Relaxed structures from a DFT study of the gas-phase protolysis CuCl + CH3OH → Cu(CH3O) + HCl

They can include metastable forms and fragments. Learned potentials proposed many of the starting structures.

A free molecule (1 C, 1 Cu, 3 H and 1 O atoms, singlet), relaxed in ωB97X-D3(BJ):
6
pbc="F F F"
Cu 1.49 1.494 -0.937
C -0.288 -0.33 0.198
H 0.317 -0.504 1.112
H -0.055 -1.154 -0.509
H -1.35 -0.453 0.49
O -0.114 0.946 -0.354

The reactants' complex (1 C, 1 Cl, 1 Cu, 4 H and 1 O atoms, singlet), relaxed in ωB97X-D3(BJ):
8
pbc="F F F"
Cu 1.571 -0.637 -0.617
Cl 2.988 -2.083 -1.107
C -0.971 0.269 0.548
H -1.611 -0.355 -0.096
H -0.631 -0.32 1.408
H -1.528 1.149 0.904
O 0.212 0.694 -0.158
H -0.031 1.283 -0.882
